Relaxed structures from a DFT study of BBB adsorbed on Al/Ir-terminated IrAl(110)

They can include metastable forms and reference structures, such as a clean host or a free molecule. Learned potentials proposed many of the starting structures, and made any amorphous part.

A slab (Al32B3Ir32), relaxed in rev-vdW-DF2 with the first 32 atoms held:
67
Lattice="10.4141 0 0 -3.4714 9.8185 0 0 0 22.5" pbc="T T F"
Ir 0.868 1.227 6
Al 3.471 1.227 6
Ir 6.075 1.227 6
Al 8.678 1.227 6
Al 0 3.682 6
Ir 2.603 3.682 6
Al 5.207 3.682 6
Ir 7.81 3.682 6
Ir -0.868 6.136 6
Al 1.736 6.136 6
Ir 4.339 6.136 6
Al 6.943 6.136 6
Al -1.736 8.591 6
Ir 0.868 8.591 6
Al 3.471 8.591 6
Ir 6.075 8.591 6
Al 0 0 8.126
Ir 2.603 0 8.126
Al 5.207 0 8.126
Ir 7.81 0 8.126
Ir -0.868 2.455 8.126
Al 1.736 2.455 8.126
Ir 4.339 2.455 8.126
Al 6.943 2.455 8.126
Al -1.736 4.909 8.126
Ir 0.868 4.909 8.126
Al 3.471 4.909 8.126
Ir 6.075 4.909 8.126
Ir -2.603 7.364 8.126
Al 0 7.364 8.126
Ir 2.603 7.364 8.126
Al 5.207 7.364 8.126
Ir 0.827 1.235 10.22
Ir 6.083 1.222 10.21
Ir 7.832 3.646 10.22
Ir 2.561 3.712 10.216
Ir -0.823 6.105 10.218
Ir 4.318 6.172 10.22
Ir 0.909 8.582 10.22
Ir 6.067 8.596 10.211
Al 3.473 1.231 10.26
Al 8.665 1.207 10.289
Al -0.027 3.642 10.258
Al 5.204 3.679 10.26
Al 6.947 6.139 10.26
Al 1.764 6.175 10.258
Al -1.737 8.587 10.26
Al 3.486 8.611 10.289
Ir 2.604 0 12.255
Ir 7.811 0 12.315
Ir 4.344 2.451 12.274
Ir 0.87 4.908 12.339
Ir 6.075 4.909 12.255
Ir 7.806 7.367 12.274
Al 0.007 0.009 12.541
Al 1.802 2.379 12.475
Ir -0.803 2.547 12.459
Al 6.949 2.464 12.54
Al 3.565 4.872 12.475
Al 8.584 4.946 12.474
Ir 2.538 7.272 12.459
Al -0.066 7.44 12.474
Al 5.201 7.354 12.541
Al 1.729 9.809 12.54
B -0.025 3.656 13.943
B 1.75 6.17 13.943
B 0.86 4.914 14.47

A slab (Al32B3Ir32), relaxed in rev-vdW-DF2 with the first 32 atoms held:
67
Lattice="10.4141 0 0 -3.4714 9.8185 0 0 0 22.5" pbc="T T F"
Ir 0.868 1.227 6
Al 3.471 1.227 6
Ir 6.075 1.227 6
Al 8.678 1.227 6
Al 0 3.682 6
Ir 2.603 3.682 6
Al 5.207 3.682 6
Ir 7.81 3.682 6
Ir -0.868 6.136 6
Al 1.736 6.136 6
Ir 4.339 6.136 6
Al 6.943 6.136 6
Al -1.736 8.591 6
Ir 0.868 8.591 6
Al 3.471 8.591 6
Ir 6.075 8.591 6
Al 0 0 8.126
Ir 2.603 0 8.126
Al 5.207 0 8.126
Ir 7.81 0 8.126
Ir -0.868 2.455 8.126
Al 1.736 2.455 8.126
Ir 4.339 2.455 8.126
Al 6.943 2.455 8.126
Al -1.736 4.909 8.126
Ir 0.868 4.909 8.126
Al 3.471 4.909 8.126
Ir 6.075 4.909 8.126
Ir -2.603 7.364 8.126
Al 0 7.364 8.126
Ir 2.603 7.364 8.126
Al 5.207 7.364 8.126
Ir 0.875 1.205 10.222
Ir 2.627 3.671 10.221
Ir 7.804 3.687 10.202
Ir -0.871 6.142 10.203
Al 1.727 6.127 10.24
Ir 4.341 6.138 10.197
Ir 0.836 8.608 10.216
Ir 6.043 8.615 10.215
Al 3.462 1.236 10.283
Ir 6.069 1.228 10.253
Al 8.681 1.24 10.27
Al 0.004 3.685 10.266
Al 5.218 3.708 10.256
Al 6.945 6.157 10.257
Al -1.759 8.577 10.255
Al 3.473 8.579 10.292
Ir 9.524 2.487 12.27
Ir 0.857 4.935 12.275
Ir 6.086 4.97 12.269
Ir 2.577 7.269 12.259
Ir -2.608 7.388 12.276
Ir 7.856 0.005 12.398
Ir 2.594 0.09 12.398
Ir 4.304 2.526 12.365
Al 1.725 9.591 12.415
Al 0.006 0.013 12.529
Al 1.658 2.518 12.504
Al 6.942 2.593 12.528
Al -1.726 4.947 12.536
Al 3.464 4.918 12.532
Al 5.198 7.374 12.521
Al -0.032 7.365 12.56
B 6.715 0.722 13.823
B 3.756 0.961 13.78
B 5.293 1.427 14.019
